Relaxed structures: Immm LiC(011) on I-42d AgAlS2(101)

5 cells of LiC(011) on 2 of AgAlS2(101), with [3-11] along [11-1]; the film is strained by +4.6% and −0.3% in the plane and −1.5% along its normal. The learned potential PET-MAD placed the film on the substrate, for up to three pairs of terminations. DFT then relaxed up to 6 Å on each side of the interface, with the rest of the substrate held and the rest of the film rigid, and the same atoms of each slab alone.

The interface (16 Ag, 16 Al, 60 C, 60 Li and 32 S atoms), relaxed in r2SCAN+rVV10:
184
Lattice="-2.8537 5.8781 0 -8.5612 -5.8781 0 0 0 53.76" pbc="T T F"
S -6.558 -3.302 7.163
S -3.704 2.576 7.163
Ag -8.363 -4.724 7.64
Ag -5.509 1.154 7.64
Ag -8.263 -1.991 8.422
Ag -5.409 3.887 8.422
S -7.259 0.287 8.969
S -1.552 0.287 8.969
Al -5.784 -3.77 9.181
Al -2.93 2.108 9.181
S -10.261 -1.993 9.908
S -4.554 -1.993 9.908
Al -5.703 -0.16 10.559
Al -2.849 5.718 10.559
S -7.127 -4.343 10.945
S -4.273 1.535 10.945
Ag -8.582 -2.425 11.782
Ag -5.729 3.453 11.782
S -6.883 -0.619 12.417
S -1.175 -0.619 12.417
Ag -8.561 1.197 13.041
Ag -2.854 1.197 13.041
S -9.988 -2.743 13.885
S -4.281 -2.743 13.885
Al -5.707 -1.049 14.289
Al -2.854 4.829 14.289
S -10.24 0.767 14.912
S -4.532 0.767 14.912
Al -8.561 -3.296 15.536
Al -5.708 2.583 15.536
S -7.134 -1.602 15.94
S -4.281 4.276 15.94
Ag -8.561 0.336 16.783
Ag -2.854 0.336 16.783
S -6.883 2.152 17.407
S -1.175 2.152 17.407
Ag -5.707 -1.91 18.031
Ag -2.854 3.968 18.031
S -9.988 0.028 18.875
S -4.281 0.028 18.875
Al -8.561 -4.156 19.278
Al -5.707 1.722 19.278
S -7.386 -2.34 19.902
S -4.532 3.538 19.902
Al -8.561 -0.525 20.526
Al -2.854 -0.525 20.526
S -7.181 1.212 20.903
S -1.383 1.121 20.985
Ag -2.759 3.13 21.709
Ag -5.829 -2.816 21.903
S -4.163 -0.902 22.313
S -9.666 -0.949 22.422
Ag -5.821 0.941 23.011
Ag -8.819 -5.284 23.251
S -4.383 2.922 23.691
S -7.197 -3.399 23.996
Al -8.472 -1.531 24.248
Al -2.991 -1.294 24.167
S -7.171 0.161 25.009
S -2.008 0.489 25.16
Al -8.397 1.993 25.458
Al -3.127 2.471 25.479
S -10.138 -1.808 25.703
S -4.229 -2.137 25.796
Li -5.981 1.421 27.238
Li -9.213 -3.413 27.281
C -3.965 2.714 27.289
C -8.604 1.787 27.449
Li -5.976 -1.714 27.509
Li -2.286 -0.855 27.541
Li -9.667 -0.237 27.527
C -7.95 -1.795 28.218
C -8.673 -5.493 28.323
C -4.394 2.96 28.437
C -4.263 -0.723 28.695
C -5.293 -0.019 28.672
C -1.23 0.796 28.694
C -8.315 1.812 28.662
C -8.969 -1.786 28.938
Li -3.247 1.143 29.206
Li -7.669 -3.744 29.303
Li -7.296 -0.045 29.317
Li -6.51 3.264 29.308
Li -2.545 4.342 29.26
Li -5.125 -0.455 30.905
Li -1.176 0.707 30.899
Li -4.554 3.044 30.939
Li -9.175 -1.686 31.038
Li -8.517 1.876 30.96
C -3.317 1.09 31.426
C -2.786 4.523 31.405
C -7.854 -3.695 31.465
C -3.871 -2.52 31.452
C -7.285 -0.133 31.461
C -8.755 -3.516 32.316
C -4.76 -2.34 32.316
C -8.184 0.011 32.316
C -4.189 1.187 32.316
C -3.618 4.714 32.316
Li -6.968 -2.042 32.763
Li -2.973 -0.866 32.763
Li -10.393 0.309 32.763
Li -6.398 1.485 32.763
Li -2.402 2.66 32.763
Li -9.043 -3.506 34.478
Li -5.048 -2.33 34.478
Li -8.472 0.021 34.478
Li -4.477 1.196 34.478
Li -3.906 4.723 34.478
C -7.26 -2.028 34.924
C -3.265 -0.852 34.924
C -10.685 0.323 34.924
C -6.689 1.499 34.924
C -2.694 2.675 34.924
C -8.663 -5.339 35.833
C -8.092 -1.812 35.833
C -4.097 -0.636 35.833
C -7.521 1.715 35.833
C -3.526 2.89 35.833
Li -6.876 -3.865 36.279
Li -10.301 -1.514 36.279
Li -6.306 -0.338 36.279
Li -2.311 0.837 36.279
Li -5.735 3.188 36.279
Li -8.38 -1.802 37.995
Li -4.385 -0.627 37.995
Li -0.39 0.549 37.995
Li -7.809 1.724 37.995
Li -3.814 2.9 37.995
C -7.168 -3.851 38.441
C -10.593 -1.5 38.441
C -6.598 -0.324 38.441
C -2.602 0.851 38.441
C -6.027 3.203 38.441
C -8 -3.635 39.35
C -4.005 -2.46 39.35
C -7.429 -0.108 39.35
C -3.434 1.067 39.35
C -2.863 4.594 39.35
Li -6.214 -2.162 39.796
Li -2.219 -0.986 39.796
Li -9.638 0.19 39.796
Li -5.643 1.365 39.796
Li -1.648 2.541 39.796
Li -8.288 -3.626 41.512
Li -4.293 -2.45 41.512
Li -7.717 -0.099 41.512
Li -3.722 1.077 41.512
Li -3.151 4.604 41.512
C -6.506 -2.148 41.957
C -2.51 -0.972 41.957
C -9.93 0.204 41.957
C -5.935 1.379 41.957
C -1.94 2.555 41.957
C -7.393 -1.992 42.821
C -3.397 -0.816 42.821
C -10.817 0.359 42.821
C -6.822 1.535 42.821
C -2.827 2.71 42.821
Li -6.131 -4.006 43.281
Li -9.555 -1.654 43.281
Li -5.56 -0.479 43.281
Li -1.565 0.697 43.281
Li -4.989 3.048 43.281
Li -8.216 -5.473 45.008
Li -7.646 -1.946 45.008
Li -3.65 -0.771 45.008
Li -7.075 1.581 45.008
Li -3.08 2.756 45.008
C -6.367 -3.96 45.478
C -9.792 -1.608 45.478
C -5.796 -0.433 45.478
C -1.801 0.743 45.478
C -5.226 3.094 45.478
C -7.322 -3.813 46.268
C -6.751 -0.286 46.268
C -2.756 0.89 46.268
C -6.18 3.241 46.268
C -2.185 4.416 46.268
Li -9.414 -3.479 46.629
Li -5.418 -2.304 46.629
Li -8.843 0.047 46.629
Li -4.848 1.223 46.629
Li -4.277 4.75 46.629

The strained slab of Immm LiC(011) alone (60 C and 60 Li atoms), relaxed in r2SCAN+rVV10:
120
Lattice="-2.8537 5.8781 0 -8.5612 -5.8781 0 0 0 32" pbc="T T F"
Li -5.875 -2.177 6.496
Li -1.88 -1.001 6.495
Li -9.299 0.174 6.496
Li -5.304 1.35 6.495
Li -1.309 2.526 6.496
C -8.528 -5.373 6.864
C -7.956 -1.846 6.864
C -3.962 -0.67 6.864
C -7.386 1.681 6.864
C -3.391 2.856 6.864
C -8.922 -1.696 7.646
C -4.927 -0.52 7.646
C -0.932 0.655 7.646
C -8.351 1.831 7.646
C -4.356 3.007 7.646
Li -7.631 -3.709 8.134
Li -7.06 -0.182 8.134
Li -3.065 0.993 8.134
Li -6.489 3.345 8.134
Li -2.494 4.52 8.134
Li -9.143 -1.655 9.84
Li -5.148 -0.479 9.84
Li -1.153 0.697 9.84
Li -8.572 1.872 9.84
Li -4.577 3.048 9.84
C -7.887 -3.667 10.304
C -3.892 -2.491 10.304
C -7.316 -0.14 10.304
C -3.321 1.036 10.304
C -2.75 4.563 10.304
C -8.767 -3.511 11.178
C -4.772 -2.335 11.178
C -8.197 0.016 11.178
C -4.201 1.192 11.178
C -3.631 4.718 11.178
Li -6.981 -2.037 11.624
Li -2.986 -0.862 11.624
Li -10.406 0.314 11.624
Li -6.41 1.49 11.624
Li -2.415 2.665 11.624
Li -9.055 -3.501 13.34
Li -5.06 -2.326 13.34
Li -8.485 0.026 13.34
Li -4.489 1.201 13.34
Li -3.919 4.728 13.34
C -7.273 -2.023 13.785
C -3.278 -0.848 13.785
C -10.697 0.328 13.785
C -6.702 1.504 13.785
C -2.707 2.679 13.785
C -8.675 -5.334 14.695
C -8.105 -1.807 14.695
C -4.109 -0.632 14.695
C -7.534 1.72 14.695
C -3.539 2.895 14.695
Li -6.889 -3.86 15.141
Li -10.314 -1.509 15.141
Li -6.318 -0.334 15.141
Li -2.323 0.842 15.141
Li -5.748 3.193 15.141
Li -8.393 -1.798 16.857
Li -4.397 -0.622 16.857
Li -0.402 0.554 16.857
Li -7.822 1.729 16.857
Li -3.827 2.905 16.857
C -7.181 -3.846 17.302
C -10.605 -1.495 17.302
C -6.61 -0.319 17.302
C -2.615 0.856 17.302
C -6.039 3.207 17.302
C -8.013 -3.63 18.212
C -4.017 -2.455 18.212
C -7.442 -0.104 18.212
C -3.447 1.072 18.212
C -2.876 4.599 18.212
Li -6.226 -2.157 18.658
Li -2.231 -0.981 18.658
Li -9.651 0.194 18.658
Li -5.656 1.37 18.658
Li -1.66 2.546 18.658
Li -8.301 -3.621 20.373
Li -4.305 -2.445 20.373
Li -7.73 -0.094 20.373
Li -3.735 1.082 20.373
Li -3.164 4.608 20.373
C -6.518 -2.143 20.819
C -2.523 -0.967 20.819
C -9.943 0.209 20.819
C -5.947 1.384 20.819
C -1.952 2.56 20.819
C -7.405 -1.987 21.683
C -3.41 -0.812 21.683
C -10.83 0.364 21.683
C -6.834 1.54 21.683
C -2.839 2.715 21.683
Li -6.143 -4.001 22.143
Li -9.568 -1.649 22.143
Li -5.573 -0.474 22.143
Li -1.577 0.702 22.143
Li -5.002 3.053 22.143
Li -8.229 -5.468 23.87
Li -7.658 -1.941 23.87
Li -3.663 -0.766 23.87
Li -7.088 1.585 23.87
Li -3.092 2.761 23.87
C -6.38 -3.955 24.339
C -9.804 -1.604 24.339
C -5.809 -0.428 24.339
C -1.814 0.748 24.339
C -5.238 3.099 24.339
C -7.335 -3.808 25.13
C -6.764 -0.281 25.13
C -2.768 0.894 25.13
C -6.193 3.246 25.13
C -2.198 4.421 25.13
Li -9.426 -3.475 25.49
Li -5.431 -2.299 25.49
Li -8.855 0.052 25.49
Li -4.86 1.228 25.49
Li -4.29 4.755 25.49

The interface (16 Ag, 16 Al, 60 C, 60 Li and 32 S atoms), relaxed in r2SCAN+rVV10:
184
Lattice="-2.8537 5.8781 0 -8.5612 -5.8781 0 0 0 53.76" pbc="T T F"
S -7.201 0.353 6.987
S -1.493 0.353 6.987
S -10.184 -1.905 7.788
S -4.476 -1.905 7.788
Al -8.199 1.971 8.002
Al -2.491 1.971 8.002
Al -5.731 -0.205 8.538
Al -2.877 5.673 8.538
S -7.246 -4.277 9.059
S -4.392 1.601 9.059
Ag -8.697 -2.293 9.798
Ag -5.843 3.585 9.798
S -6.87 -0.624 10.466
S -1.163 -0.624 10.466
Ag -8.556 1.194 11.046
Ag -2.849 1.194 11.046
S -9.988 -2.743 11.936
S -4.281 -2.743 11.936
Al -5.707 -1.049 12.34
Al -2.854 4.829 12.34
S -10.24 0.767 12.963
S -4.532 0.767 12.963
Al -8.561 -3.296 13.587
Al -5.708 2.583 13.587
S -7.134 -1.602 13.991
S -4.281 4.276 13.991
Ag -8.561 0.336 14.835
Ag -2.854 0.336 14.835
S -6.883 2.152 15.458
S -1.175 2.152 15.458
Ag -5.707 -1.91 16.082
Ag -2.854 3.968 16.082
S -9.988 0.028 16.926
S -4.281 0.028 16.926
Al -8.561 -4.156 17.329
Al -5.707 1.722 17.329
S -7.386 -2.34 17.953
S -4.532 3.538 17.953
Al -8.561 -0.525 18.577
Al -2.854 -0.525 18.577
S -7.134 1.169 18.98
S -1.427 1.169 18.98
Ag -5.707 -2.771 19.824
Ag -2.854 3.107 19.824
S -9.736 -0.955 20.448
S -4.029 -0.955 20.448
Ag -8.677 -5.131 21.139
Ag -5.649 0.917 21.07
S -7.195 -3.149 21.796
S -4.217 2.853 21.945
Al -8.567 -1.455 22.306
Al -2.868 -1.41 22.327
S -7.411 0.405 22.856
S -1.795 0.437 23.026
Al -5.807 -3.674 23.483
Al -2.922 2.296 23.733
S -4.417 -1.92 23.886
S -9.84 -2.007 24.1
Ag -11.14 0.166 24.264
Ag -5.486 0.397 24.396
S -6.764 -4.149 25.391
S -4.024 1.958 25.59
Ag -7.942 -1.909 25.88
Ag -6.575 2.739 25.893
Li -6.03 -3.309 27.592
Li -5.236 0.401 27.556
C -7.185 -1.221 27.75
Li -9.616 -0.682 27.687
Li -4.702 3.923 27.698
Li -1.417 1.533 27.82
C -6.545 2.392 27.977
C -3.331 -0.015 28.302
C -2.729 3.602 28.315
C -7.911 -4.679 28.382
C -6.471 -1.271 28.781
C -10.235 -2.424 28.968
C -2.314 -0.134 29.017
C -9.674 1.079 28.981
C -5.862 2.228 29.011
Li -8.178 -2.764 29.436
Li -4.216 -1.644 29.413
Li -7.578 0.706 29.418
Li -3.646 1.889 29.466
Li -3.107 5.425 29.512
Li -6.168 -1.313 31.088
Li -10.116 -2.487 31.156
Li -2.148 -0.15 31.181
Li -9.551 1.025 31.158
Li -5.574 2.203 31.164
C -7.95 -2.814 31.607
C -3.976 -1.673 31.616
C -7.378 0.67 31.598
C -3.407 1.87 31.625
C -2.854 5.397 31.646
C -7.091 -2.99 32.498
C -3.096 -1.815 32.498
C -10.516 -0.639 32.498
C -6.52 0.536 32.498
C -2.525 1.712 32.498
Li -8.877 -4.464 32.944
Li -4.882 -3.288 32.944
Li -8.307 -0.937 32.944
Li -4.311 0.239 32.944
Li -3.741 3.765 32.944
Li -6.803 -3 34.659
Li -2.808 -1.824 34.659
Li -10.228 -0.649 34.659
Li -6.232 0.527 34.659
Li -2.237 1.703 34.659
C -8.586 -4.478 35.105
C -8.015 -0.951 35.105
C -4.02 0.224 35.105
C -7.444 2.576 35.105
C -3.449 3.751 35.105
C -7.754 -4.694 36.015
C -7.183 -1.167 36.015
C -3.188 0.009 36.015
C -6.612 2.36 36.015
C -2.617 3.535 36.015
Li -8.969 -2.641 36.461
Li -4.974 -1.465 36.461
Li -0.979 -0.289 36.461
Li -8.399 0.886 36.461
Li -4.403 2.062 36.461
Li -7.466 -4.704 38.176
Li -6.895 -1.177 38.176
Li -2.9 -0.001 38.176
Li -6.324 2.35 38.176
Li -2.329 3.526 38.176
C -8.678 -2.655 38.622
C -4.682 -1.479 38.622
C -0.687 -0.304 38.622
C -8.107 0.872 38.622
C -4.112 2.048 38.622
C -7.846 -2.871 39.531
C -3.851 -1.695 39.531
C -7.275 0.656 39.531
C -3.28 1.832 39.531
C -2.709 5.359 39.531
Li -5.637 -3.169 39.978
Li -9.061 -0.818 39.978
Li -5.066 0.358 39.978
Li -1.071 1.534 39.978
Li -4.495 3.885 39.978
Li -7.558 -2.88 41.693
Li -3.563 -1.705 41.693
Li -10.982 -0.529 41.693
Li -6.987 0.646 41.693
Li -2.992 1.822 41.693
C -5.345 -3.183 42.139
C -8.77 -0.832 42.139
C -4.774 0.344 42.139
C -0.779 1.52 42.139
C -4.204 3.871 42.139
C -8.453 -4.514 43.002
C -7.882 -0.987 43.002
C -3.887 0.188 43.002
C -7.312 2.54 43.002
C -3.317 3.715 43.002
Li -9.715 -2.5 43.462
Li -5.72 -1.325 43.462
Li -1.724 -0.149 43.462
Li -9.144 1.026 43.462
Li -5.149 2.202 43.462
Li -8.2 -4.56 45.19
Li -7.63 -1.033 45.19
Li -3.634 0.143 45.19
Li -7.059 2.494 45.19
Li -3.063 3.67 45.19
C -9.479 -2.546 45.659
C -5.484 -1.371 45.659
C -1.488 -0.195 45.659
C -8.908 0.98 45.659
C -4.913 2.156 45.659
C -8.524 -2.693 46.449
C -4.529 -1.518 46.449
C -0.534 -0.342 46.449
C -7.953 0.834 46.449
C -3.958 2.009 46.449
Li -6.432 -3.027 46.81
Li -9.857 -0.675 46.81
Li -5.862 0.5 46.81
Li -1.866 1.676 46.81
Li -5.291 4.027 46.81
